Relaxed structures from a DFT study of Co on Al's site at the antiphase boundary on (110) in IrAl (Pm-3m)

They can include metastable forms and reference structures, such as a clean host or a free molecule. Learned potentials proposed many of the starting structures, and made any amorphous part.

A guest at one site (Al65CoIr66, net moment 2.6 μB), relaxed in r2SCAN:
132
Lattice="0 8.4674 0 -8.9811 0 0 -1.4968 0.7234 23.4705" pbc="T T T"
Ir -8.976 1.736 0.93
Ir -5.986 1.736 0.93
Ir -2.99 1.733 0.927
Al -7.481 3.849 0.93
Al -4.489 3.849 0.932
Al -1.492 3.849 0.932
Ir -8.976 5.963 0.93
Ir -5.986 5.963 0.93
Ir -2.99 5.965 0.927
Al -7.481 8.082 0.93
Al -4.488 8.083 0.928
Al -1.492 8.082 0.928
Ir -8.978 3.846 3.037
Ir -5.985 3.846 3.037
Ir -2.991 3.846 3.034
Ir -8.978 8.08 3.035
Ir -5.984 8.08 3.035
Ir -2.991 8.08 3.032
Al -7.481 1.728 3.054
Al -4.489 1.728 3.053
Al -1.493 1.728 3.053
Al -7.481 5.962 3.054
Al -4.489 5.962 3.053
Al -1.493 5.962 3.053
Ir -8.979 1.721 5.142
Ir -5.985 1.72 5.142
Ir -2.991 1.72 5.141
Ir -8.979 5.955 5.142
Ir -5.985 5.955 5.142
Ir -2.991 5.955 5.141
Al -7.482 3.836 5.179
Al -4.488 3.836 5.178
Al -1.494 3.836 5.178
Al -7.482 8.07 5.179
Al -4.488 8.07 5.178
Al -1.494 8.07 5.178
Ir -8.979 3.819 7.243
Ir -5.985 3.819 7.243
Ir -2.991 3.819 7.242
Ir -8.979 8.052 7.243
Ir -5.985 8.052 7.243
Ir -2.991 8.052 7.243
Al -7.482 1.706 7.316
Al -4.488 1.706 7.315
Al -1.494 1.706 7.315
Al -7.482 5.94 7.316
Al -4.488 5.94 7.315
Al -1.494 5.94 7.315
Ir -8.979 1.586 9.365
Ir -5.984 1.586 9.365
Ir -2.991 1.586 9.365
Al -7.482 3.742 9.449
Al -4.488 3.742 9.45
Al -1.495 3.742 9.449
Ir -8.979 5.82 9.365
Ir -5.985 5.82 9.365
Ir -2.991 5.82 9.365
Al -7.482 7.976 9.449
Al -4.488 7.975 9.45
Al -1.495 7.976 9.449
Al -8.976 0.448 11.656
Al -5.982 0.449 11.656
Al -2.989 0.449 11.656
Ir -7.479 2.603 11.736
Ir -4.486 2.603 11.738
Ir -1.493 2.603 11.736
Al -8.976 4.682 11.655
Al -5.982 4.682 11.656
Al -2.989 4.682 11.656
Ir -7.479 6.837 11.737
Ir -4.486 6.837 11.738
Ir -1.492 6.837 11.737
Al -8.977 2.484 13.789
Al -5.984 2.484 13.79
Al -2.988 2.484 13.79
Al -8.977 6.718 13.789
Al -5.984 6.718 13.79
Al -2.988 6.718 13.79
Ir -7.48 4.605 13.855
Ir -4.486 4.606 13.858
Ir -1.492 4.605 13.855
Ir -7.479 8.839 13.858
Ir -4.486 8.839 13.861
Ir -1.492 8.839 13.857
Al -8.977 4.588 15.927
Al -5.985 4.588 15.925
Al -2.987 4.588 15.925
Al -8.976 8.822 15.927
Al -5.984 8.822 15.93
Al -2.988 8.822 15.929
Ir -7.482 2.473 15.956
Ir -4.486 2.471 15.959
Ir -1.49 2.473 15.955
Ir -7.481 6.701 15.955
Ir -4.486 6.703 15.959
Ir -1.49 6.701 15.955
Al -5.986 2.462 18.048
Al -2.987 2.462 18.048
Al -5.985 6.696 18.048
Al -2.987 6.696 18.048
Ir -1.504 8.812 18.049
Al -8.977 2.44 18.069
Ir -7.483 4.578 18.058
Ir -4.486 4.578 18.065
Ir -1.49 4.578 18.058
Al -8.977 6.719 18.069
Ir -7.469 8.812 18.05
Ir -4.486 8.812 18.072
Ir -7.469 2.476 20.175
Ir -4.487 2.456 20.176
Ir -1.505 2.477 20.175
Al -8.977 4.576 20.166
Al -5.986 4.576 20.166
Al -2.988 4.576 20.166
Ir -7.468 6.674 20.175
Ir -4.486 6.694 20.176
Ir -1.504 6.674 20.174
Co -8.977 8.809 20.169
Al -6.016 8.809 20.167
Al -2.957 8.809 20.166
Al -8.977 2.433 22.26
Al -5.987 2.457 22.282
Al -2.987 2.457 22.282
Ir -7.484 4.574 22.295
Ir -4.487 4.574 22.289
Ir -1.49 4.574 22.295
Al -8.977 6.715 22.26
Al -5.986 6.691 22.282
Al -2.987 6.691 22.282
Ir -7.468 8.807 22.305
Ir -4.487 8.808 22.282
Ir -1.505 8.808 22.304

A guest at one site (Al65CoIr66, net moment 2.7 μB), relaxed in r2SCAN:
132
Lattice="0 8.4674 0 -8.9811 0 0 -1.4968 0.7234 23.4705" pbc="T T T"
Ir -8.978 1.731 0.927
Ir -5.984 1.731 0.926
Ir -2.99 1.731 0.926
Al -7.481 3.848 0.935
Al -4.487 3.848 0.935
Al -1.494 3.848 0.935
Ir -8.978 5.965 0.927
Ir -5.984 5.965 0.927
Ir -2.991 5.965 0.927
Al -7.481 8.081 0.936
Al -4.487 8.081 0.936
Al -1.494 8.081 0.936
Ir -8.978 3.847 3.034
Ir -5.984 3.847 3.034
Ir -2.991 3.847 3.034
Ir -8.978 8.079 3.036
Ir -5.984 8.08 3.035
Ir -2.991 8.08 3.035
Al -7.481 1.728 3.058
Al -4.488 1.728 3.058
Al -1.494 1.728 3.058
Al -7.481 5.962 3.059
Al -4.488 5.963 3.058
Al -1.494 5.962 3.059
Ir -8.979 1.723 5.141
Ir -5.984 1.723 5.143
Ir -2.992 1.723 5.143
Ir -8.978 5.955 5.144
Ir -5.985 5.957 5.143
Ir -2.991 5.957 5.143
Al -7.481 3.838 5.18
Al -4.488 3.839 5.181
Al -1.495 3.838 5.18
Al -7.481 8.072 5.183
Al -4.488 8.072 5.187
Al -1.495 8.072 5.183
Ir -8.979 3.821 7.24
Ir -5.984 3.824 7.243
Ir -2.992 3.824 7.243
Ir -8.978 8.059 7.244
Ir -5.987 8.058 7.249
Ir -2.989 8.059 7.249
Al -7.479 1.71 7.316
Al -4.488 1.71 7.324
Al -1.497 1.71 7.315
Al -7.482 5.946 7.319
Al -4.488 5.946 7.319
Al -1.493 5.946 7.319
Ir -8.98 1.625 9.35
Ir -5.992 1.592 9.37
Ir -2.983 1.593 9.37
Al -7.475 3.759 9.446
Al -4.488 3.751 9.449
Al -1.502 3.76 9.446
Ir -8.978 5.829 9.366
Ir -5.985 5.83 9.364
Ir -2.99 5.831 9.363
Al -7.499 7.99 9.471
Al -4.488 7.987 9.457
Al -1.478 7.99 9.469
Co -8.976 0.436 11.615
Al -6.002 0.455 11.662
Al -2.969 0.456 11.662
Ir -7.492 2.608 11.722
Ir -4.488 2.612 11.732
Ir -1.483 2.61 11.72
Al -8.976 4.689 11.653
Al -5.992 4.688 11.655
Al -2.98 4.689 11.655
Ir -7.468 6.834 11.747
Ir -4.486 6.844 11.737
Ir -1.5 6.836 11.746
Al -8.978 2.451 13.763
Al -5.991 2.48 13.778
Al -2.983 2.479 13.777
Al -8.976 6.723 13.783
Al -5.98 6.711 13.788
Al -2.992 6.712 13.788
Ir -7.482 4.6 13.858
Ir -4.486 4.599 13.858
Ir -1.491 4.6 13.858
Ir -7.473 8.827 13.864
Ir -4.486 8.838 13.857
Ir -1.497 8.826 13.863
Al -8.977 4.581 15.918
Al -5.984 4.582 15.919
Al -2.988 4.582 15.919
Al -8.977 8.816 15.917
Al -5.986 8.818 15.917
Al -2.986 8.818 15.916
Ir -7.481 2.468 15.959
Ir -4.486 2.465 15.957
Ir -1.49 2.468 15.958
Ir -7.479 6.694 15.965
Ir -4.486 6.699 15.96
Ir -1.492 6.694 15.965
Al -8.977 2.458 18.042
Al -5.984 2.458 18.04
Al -2.989 2.458 18.04
Al -8.977 6.691 18.044
Al -5.983 6.692 18.044
Al -2.989 6.692 18.044
Ir -7.48 4.573 18.07
Ir -4.486 4.574 18.068
Ir -1.493 4.573 18.07
Ir -7.48 8.808 18.067
Ir -4.486 8.808 18.065
Ir -1.492 8.808 18.067
Ir -7.48 2.454 20.176
Ir -4.487 2.455 20.175
Ir -1.493 2.454 20.176
Al -8.977 4.572 20.166
Al -5.983 4.572 20.165
Al -2.99 4.572 20.165
Ir -7.48 6.689 20.177
Ir -4.486 6.689 20.175
Ir -1.493 6.689 20.177
Al -8.977 8.806 20.165
Al -5.983 8.806 20.164
Al -2.99 8.806 20.164
Al -8.977 2.455 22.285
Al -5.984 2.455 22.285
Al -2.99 2.455 22.285
Ir -7.481 4.572 22.287
Ir -4.487 4.572 22.286
Ir -1.493 4.572 22.287
Al -8.977 6.689 22.286
Al -5.984 6.689 22.286
Al -2.99 6.689 22.286
Ir -7.48 8.805 22.287
Ir -4.487 8.805 22.286
Ir -1.493 8.805 22.287

A guest at one site (Al65CoIr66, net moment 2.6 μB), relaxed in r2SCAN with forces of up to 0.17 eV/Å left:
132
Lattice="0 8.4674 0 -8.9811 0 0 -1.4968 0.7234 23.4705" pbc="T T T"
Ir -8.978 1.733 0.927
Ir -5.984 1.733 0.927
Ir -2.99 1.733 0.926
Al -7.481 3.849 0.935
Al -4.487 3.849 0.935
Al -1.493 3.849 0.935
Ir -8.978 5.967 0.927
Ir -5.984 5.967 0.927
Ir -2.99 5.966 0.927
Al -7.481 8.083 0.935
Al -4.487 8.083 0.935
Al -1.494 8.083 0.935
Ir -8.978 3.847 3.034
Ir -5.984 3.847 3.034
Ir -2.991 3.847 3.034
Ir -8.978 8.081 3.034
Ir -5.984 8.08 3.034
Ir -2.991 8.08 3.034
Al -7.48 1.729 3.057
Al -4.487 1.729 3.057
Al -1.494 1.729 3.058
Al -7.481 5.963 3.057
Al -4.487 5.963 3.058
Al -1.493 5.963 3.057
Ir -8.978 1.721 5.141
Ir -5.983 1.722 5.142
Ir -2.992 1.722 5.142
Ir -8.978 5.956 5.142
Ir -5.984 5.956 5.142
Ir -2.99 5.956 5.142
Al -7.481 3.837 5.18
Al -4.487 3.837 5.181
Al -1.494 3.837 5.181
Al -7.481 8.071 5.181
Al -4.487 8.072 5.182
Al -1.494 8.071 5.181
Ir -8.978 3.82 7.242
Ir -5.984 3.819 7.242
Ir -2.991 3.819 7.242
Ir -8.978 8.053 7.243
Ir -5.984 8.056 7.245
Ir -2.991 8.057 7.246
Al -7.482 1.708 7.313
Al -4.487 1.708 7.329
Al -1.493 1.707 7.313
Al -7.481 5.941 7.318
Al -4.487 5.942 7.314
Al -1.494 5.941 7.318
Ir -8.978 1.584 9.363
Ir -6.004 1.592 9.374
Ir -2.97 1.593 9.375
Al -7.48 3.746 9.448
Al -4.487 3.739 9.449
Al -1.495 3.748 9.446
Ir -8.978 5.817 9.365
Ir -5.979 5.82 9.361
Ir -2.994 5.822 9.362
Al -4.488 7.985 9.447
Al -7.483 7.973 9.451
Al -1.492 7.974 9.45
Al -2.985 0.45 11.656
Al -8.976 0.45 11.663
Al -5.987 0.45 11.656
Ir -7.477 2.609 11.727
Ir -4.486 2.604 11.746
Ir -1.494 2.609 11.723
Al -8.976 4.688 11.659
Al -5.977 4.686 11.65
Al -2.995 4.687 11.651
Ir -7.478 6.837 11.729
Ir -4.488 6.843 11.735
Ir -1.494 6.837 11.728
Co -8.978 2.482 13.78
Al -5.99 2.481 13.789
Al -2.982 2.481 13.788
Ir -7.472 4.608 13.848
Ir -1.502 4.609 13.847
Al -8.977 6.714 13.785
Al -5.993 6.716 13.788
Al -2.981 6.716 13.787
Ir -4.487 4.607 13.856
Ir -7.473 8.825 13.857
Ir -4.486 8.836 13.857
Ir -1.5 8.825 13.857
Al -8.977 4.576 15.908
Al -5.986 4.587 15.921
Al -2.988 4.587 15.92
Al -8.977 8.827 15.915
Al -5.984 8.817 15.922
Al -2.99 8.817 15.922
Ir -7.473 2.466 15.963
Ir -4.487 2.469 15.957
Ir -1.5 2.466 15.963
Ir -7.483 6.7 15.966
Ir -4.487 6.701 15.96
Ir -1.491 6.7 15.966
Al -8.977 2.461 18.04
Al -5.989 2.461 18.037
Al -2.985 2.461 18.037
Al -8.977 6.694 18.044
Al -5.983 6.695 18.044
Al -2.99 6.695 18.044
Ir -7.482 4.58 18.072
Ir -4.487 4.576 18.068
Ir -1.491 4.58 18.072
Ir -7.481 8.807 18.073
Ir -4.487 8.811 18.069
Ir -1.492 8.807 18.073
Ir -7.48 2.458 20.177
Ir -4.487 2.458 20.173
Ir -1.493 2.458 20.177
Al -8.977 4.575 20.166
Al -5.984 4.575 20.165
Al -2.99 4.574 20.165
Ir -7.48 6.691 20.181
Ir -4.487 6.691 20.177
Ir -1.493 6.691 20.181
Al -8.978 8.809 20.167
Al -5.984 8.809 20.165
Al -2.99 8.809 20.165
Al -8.978 2.457 22.285
Al -5.983 2.457 22.284
Al -2.991 2.457 22.284
Ir -7.48 4.573 22.288
Ir -4.487 4.574 22.286
Ir -1.493 4.573 22.288
Al -8.978 6.691 22.287
Al -5.984 6.691 22.286
Al -2.99 6.691 22.286
Ir -7.48 8.808 22.288
Ir -4.487 8.808 22.286
Ir -1.494 8.809 22.288

A guest at one site (Al65CoIr66, net moment 2.6 μB), relaxed in r2SCAN with forces of up to 0.17 eV/Å left:
132
Lattice="0 8.4674 0 -8.9811 0 0 -1.4968 0.7234 23.4705" pbc="T T T"
Ir -8.978 1.732 0.927
Ir -5.984 1.732 0.927
Ir -2.99 1.732 0.925
Al -7.481 3.849 0.934
Al -4.487 3.849 0.934
Al -1.494 3.849 0.934
Ir -8.978 5.967 0.927
Ir -5.984 5.966 0.927
Ir -2.99 5.966 0.925
Al -7.481 8.083 0.934
Al -4.487 8.083 0.933
Al -1.494 8.083 0.933
Ir -8.978 3.847 3.034
Ir -5.984 3.847 3.034
Ir -2.991 3.847 3.033
Ir -8.978 8.081 3.034
Ir -5.984 8.08 3.034
Ir -2.991 8.08 3.034
Al -7.481 1.729 3.057
Al -4.488 1.729 3.056
Al -1.494 1.729 3.056
Al -7.481 5.962 3.057
Al -4.488 5.962 3.056
Al -1.494 5.963 3.056
Ir -8.979 1.722 5.142
Ir -5.985 1.722 5.142
Ir -2.991 1.722 5.141
Ir -8.979 5.956 5.141
Ir -5.985 5.956 5.141
Ir -2.991 5.955 5.141
Al -7.482 3.837 5.181
Al -4.488 3.837 5.181
Al -1.494 3.837 5.181
Al -7.481 8.071 5.181
Al -4.488 8.071 5.181
Al -1.494 8.071 5.181
Ir -8.978 3.82 7.243
Ir -5.985 3.82 7.243
Ir -2.991 3.82 7.243
Ir -8.979 8.054 7.243
Ir -5.985 8.054 7.244
Ir -2.991 8.054 7.244
Al -7.481 1.708 7.318
Al -4.488 1.707 7.318
Al -1.494 1.708 7.318
Al -7.482 5.942 7.317
Al -4.488 5.942 7.317
Al -1.494 5.942 7.318
Ir -8.978 1.586 9.366
Ir -5.984 1.586 9.367
Ir -2.991 1.586 9.367
Ir -8.978 5.821 9.366
Ir -5.984 5.82 9.365
Ir -2.992 5.82 9.365
Al -7.483 3.743 9.452
Al -4.488 3.743 9.45
Al -1.494 3.743 9.452
Al -7.482 7.977 9.453
Al -4.488 7.977 9.454
Al -1.495 7.977 9.453
Al -8.976 0.448 11.66
Al -5.986 0.449 11.664
Al -2.986 0.449 11.664
Ir -7.483 2.605 11.734
Ir -4.486 2.604 11.735
Ir -1.489 2.605 11.733
Al -8.976 4.684 11.66
Al -5.985 4.683 11.657
Al -2.986 4.683 11.657
Ir -7.482 6.834 11.733
Ir -4.486 6.837 11.737
Ir -1.49 6.834 11.733
Al -8.977 2.466 13.807
Al -5.985 2.484 13.787
Al -2.987 2.484 13.787
Ir -7.481 4.606 13.847
Ir -1.49 4.606 13.847
Al -8.977 6.739 13.809
Al -5.986 6.719 13.789
Al -2.986 6.719 13.788
Ir -7.473 8.841 13.843
Ir -1.499 8.84 13.842
Ir -4.486 4.605 13.854
Ir -4.486 8.838 13.862
Al -8.977 4.587 15.921
Al -5.985 4.587 15.921
Al -2.987 4.587 15.921
Co -8.977 8.822 15.937
Al -6.013 8.821 15.923
Al -2.959 8.821 15.922
Ir -7.469 2.485 15.953
Ir -4.486 2.467 15.958
Ir -1.504 2.485 15.953
Ir -7.469 6.687 15.955
Ir -4.486 6.705 15.958
Ir -1.502 6.687 15.955
Al -8.977 2.436 18.016
Al -5.987 2.462 18.04
Al -2.986 2.462 18.04
Al -8.977 6.718 18.019
Al -5.986 6.694 18.041
Al -2.987 6.694 18.041
Ir -7.484 4.577 18.075
Ir -4.486 4.577 18.069
Ir -1.489 4.577 18.075
Ir -7.466 8.809 18.085
Ir -4.486 8.811 18.064
Ir -1.506 8.809 18.084
Ir -7.482 2.461 20.18
Ir -4.487 2.458 20.176
Ir -1.491 2.461 20.18
Al -8.977 4.574 20.161
Al -5.985 4.575 20.163
Al -2.988 4.575 20.163
Ir -7.482 6.688 20.18
Ir -4.487 6.69 20.176
Ir -1.491 6.688 20.18
Al -8.977 8.808 20.161
Al -5.984 8.809 20.161
Al -2.989 8.808 20.16
Al -8.978 2.457 22.283
Al -5.985 2.457 22.282
Al -2.989 2.457 22.282
Ir -7.481 4.574 22.29
Ir -4.487 4.573 22.287
Ir -1.493 4.574 22.29
Al -8.978 6.69 22.284
Al -5.985 6.69 22.282
Al -2.989 6.69 22.282
Ir -7.481 8.807 22.288
Ir -4.487 8.807 22.285
Ir -1.493 8.807 22.288

A guest at one site (Al65CoIr66, net moment 2.7 μB), relaxed in r2SCAN:
132
Lattice="0 8.4674 0 -8.9811 0 0 -1.4968 0.7234 23.4705" pbc="T T T"
Ir -8.989 1.733 0.944
Ir -5.972 1.733 0.945
Ir -2.99 1.733 0.921
Al -7.481 3.825 0.91
Al -4.49 3.849 0.932
Al -1.491 3.849 0.932
Ir -8.975 5.967 0.935
Ir -5.987 5.966 0.935
Ir -2.99 5.966 0.929
Al -7.481 8.106 0.909
Al -4.49 8.083 0.932
Al -1.491 8.083 0.932
Al -4.489 1.728 3.05
Al -1.492 1.728 3.049
Ir -8.976 3.849 3.038
Ir -5.986 3.849 3.038
Ir -2.991 3.847 3.034
Ir -8.976 8.077 3.038
Ir -5.986 8.077 3.038
Ir -2.991 8.079 3.034
Al -7.481 1.728 3.052
Al -7.481 5.962 3.052
Al -4.489 5.962 3.054
Al -1.492 5.962 3.054
Ir -8.979 1.721 5.143
Ir -5.985 1.721 5.143
Ir -2.991 1.721 5.139
Ir -8.978 5.955 5.145
Ir -5.985 5.955 5.145
Ir -2.991 5.955 5.142
Al -7.482 3.837 5.177
Al -4.489 3.836 5.176
Al -1.493 3.836 5.176
Al -7.482 8.07 5.177
Al -4.489 8.07 5.176
Al -1.493 8.07 5.176
Ir -8.979 3.819 7.244
Ir -5.985 3.819 7.244
Ir -2.991 3.819 7.242
Ir -8.979 8.053 7.243
Ir -5.985 8.053 7.244
Ir -2.991 8.053 7.242
Al -7.482 1.707 7.314
Al -4.487 1.706 7.313
Al -1.494 1.706 7.314
Al -7.481 5.94 7.315
Al -4.488 5.94 7.314
Al -1.494 5.94 7.314
Ir -8.979 1.587 9.365
Ir -5.984 1.587 9.365
Ir -2.991 1.587 9.364
Al -7.482 3.742 9.447
Al -4.488 3.742 9.447
Al -1.495 3.742 9.447
Ir -8.979 5.82 9.365
Ir -5.985 5.82 9.365
Ir -2.991 5.82 9.364
Al -7.482 7.976 9.448
Al -4.488 7.975 9.448
Al -1.495 7.976 9.447
Al -8.976 0.449 11.654
Al -5.982 0.449 11.654
Al -2.989 0.449 11.654
Ir -7.479 2.604 11.737
Ir -4.486 2.604 11.737
Ir -1.493 2.604 11.737
Al -8.976 4.682 11.654
Al -5.982 4.682 11.654
Al -2.989 4.683 11.654
Ir -7.479 6.838 11.737
Ir -4.486 6.838 11.738
Ir -1.492 6.838 11.737
Al -8.977 2.484 13.787
Al -5.983 2.484 13.788
Al -2.99 2.484 13.788
Al -8.977 6.718 13.787
Al -5.983 6.718 13.788
Al -2.989 6.718 13.788
Ir -7.479 4.605 13.858
Ir -4.486 4.605 13.86
Ir -1.492 4.605 13.858
Ir -7.479 8.839 13.858
Ir -4.486 8.839 13.86
Ir -1.492 8.839 13.858
Al -8.977 4.588 15.924
Al -5.984 4.587 15.926
Al -2.988 4.588 15.926
Al -8.976 8.821 15.924
Al -5.984 8.822 15.926
Al -2.988 8.822 15.926
Ir -7.479 2.47 15.959
Ir -4.486 2.47 15.962
Ir -1.492 2.47 15.959
Ir -7.48 6.703 15.957
Ir -4.486 6.703 15.96
Ir -1.492 6.703 15.957
Al -8.977 2.462 18.05
Al -8.977 6.696 18.05
Al -5.985 6.696 18.048
Al -2.988 6.696 18.048
Al -5.985 2.462 18.052
Al -2.988 2.462 18.052
Ir -7.482 4.581 18.064
Ir -4.486 4.579 18.067
Ir -1.491 4.581 18.064
Ir -7.482 8.809 18.064
Ir -4.486 8.811 18.067
Ir -1.491 8.809 18.063
Ir -7.469 2.458 20.158
Ir -4.487 2.458 20.18
Ir -1.505 2.458 20.157
Al -8.977 4.552 20.192
Al -5.986 4.575 20.17
Al -2.987 4.575 20.17
Ir -7.484 6.691 20.166
Ir -4.487 6.691 20.173
Ir -1.49 6.692 20.166
Al -8.977 8.833 20.192
Al -5.986 8.809 20.17
Al -2.987 8.809 20.17
Co -8.977 2.457 22.286
Al -6.016 2.457 22.286
Al -2.958 2.457 22.286
Ir -7.469 4.592 22.286
Ir -4.487 4.572 22.286
Ir -1.506 4.593 22.286
Al -8.977 6.691 22.286
Al -5.986 6.691 22.286
Al -2.988 6.691 22.286
Ir -7.468 8.789 22.286
Ir -4.487 8.81 22.286
Ir -1.505 8.789 22.286
